Relaxed structures from a DFT study of rutile TiO2 with 1 Mg for Ti and 1 O vacancy in 8 formula units; lowest arrangement found, (101) film clamped to the lattice of MoO2

They can include metastable forms, forms that only their symmetry keeps from distorting, and reference structures, such as a clean host or a free molecule. Many lattices were held, and may come from another functional. Learned potentials proposed many of the starting structures, and made any amorphous part.

A crystal, started in the rutile structure (1 Mg, 15 O and 7 Ti atoms), relaxed in PBEsol while clamped as a (101) film:
23
Lattice="4.6914 4.9443 0.1693 4.555 -4.7471 0.1619 -4.1823 -0.1634 -6.0368" pbc="T T T"
O -0.544 0.756 -4.563
Ti 2.779 2.392 -4.606
O 1.277 3.839 -4.507
O 1.221 -0.987 -4.428
O 4.105 0.89 -4.432
Mg 2.521 -2.57 -4.292
Ti 0.145 -0.307 -3.055
O 1.601 1.406 -3.068
Ti 4.777 -0.178 -2.853
O 3.493 3.262 -2.925
O 1.493 -3.456 -2.819
O 3.451 -1.512 -2.813
Ti 2.348 2.234 -1.762
Ti 2.376 -2.54 -1.589
O 0.993 -0.957 -1.469
O 3.769 -3.955 -1.404
O 5.719 -0.907 -1.358
O 3.809 0.913 -1.442
Ti 0.303 0.278 -0.093
O 1.541 1.586 -0.127
O 3.227 -1.497 0.057
Ti 4.655 0.159 0.132
O 6.032 1.575 0.124

A crystal, started in the rutile structure (1 Mg, 15 O and 7 Ti atoms), relaxed in r2SCAN+rVV10 while clamped as a (101) film:
23
Lattice="4.6782 4.9426 0.1655 4.5536 -4.7537 0.1609 -4.154 -0.1611 -6.0467" pbc="T T T"
O -0.528 0.757 -4.576
Ti 2.783 2.4 -4.614
O 1.287 3.832 -4.523
O 1.245 -0.986 -4.435
O 4.108 0.878 -4.445
Mg 2.544 -2.569 -4.306
Ti 0.156 -0.298 -3.059
O 1.606 1.412 -3.067
Ti 4.767 -0.177 -2.856
O 3.5 3.261 -2.936
O 1.51 -3.454 -2.847
O 3.463 -1.523 -2.826
Ti 2.349 2.237 -1.757
Ti 2.371 -2.55 -1.595
O 1.004 -0.959 -1.474
O 3.808 0.905 -1.452
O 3.77 -3.968 -1.41
O 5.725 -0.91 -1.361
Ti 0.3 0.273 -0.086
O 1.535 1.586 -0.123
O 3.228 -1.506 0.056
Ti 4.651 0.145 0.139
O 6.021 1.571 0.113

A crystal, started in the rutile structure (1 Mg, 15 O and 7 Ti atoms), relaxed in LDA while clamped as a (101) film:
23
Lattice="4.638 4.9019 0.1559 4.5113 -4.7267 0.1515 -4.0978 -0.1384 -5.9731" pbc="T T T"
Ti 2.765 2.376 -4.564
O -0.519 0.748 -4.522
O 1.297 3.818 -4.467
O 1.247 -0.978 -4.38
O 4.087 0.881 -4.398
Mg 2.53 -2.558 -4.25
Ti 0.144 -0.254 -3.05
O 1.594 1.401 -3.052
Ti 4.768 -0.138 -2.856
O 3.471 3.241 -2.899
O 1.484 -3.444 -2.797
O 3.441 -1.503 -2.786
Ti 2.348 2.214 -1.743
Ti 2.359 -2.476 -1.579
O 3.741 -3.931 -1.408
O 1.008 -0.946 -1.448
O 3.77 0.898 -1.44
O 5.674 -0.903 -1.328
Ti 0.303 0.266 -0.11
O 1.523 1.576 -0.13
O 3.202 -1.508 0.048
Ti 4.639 0.102 0.1
O 5.96 1.542 0.108
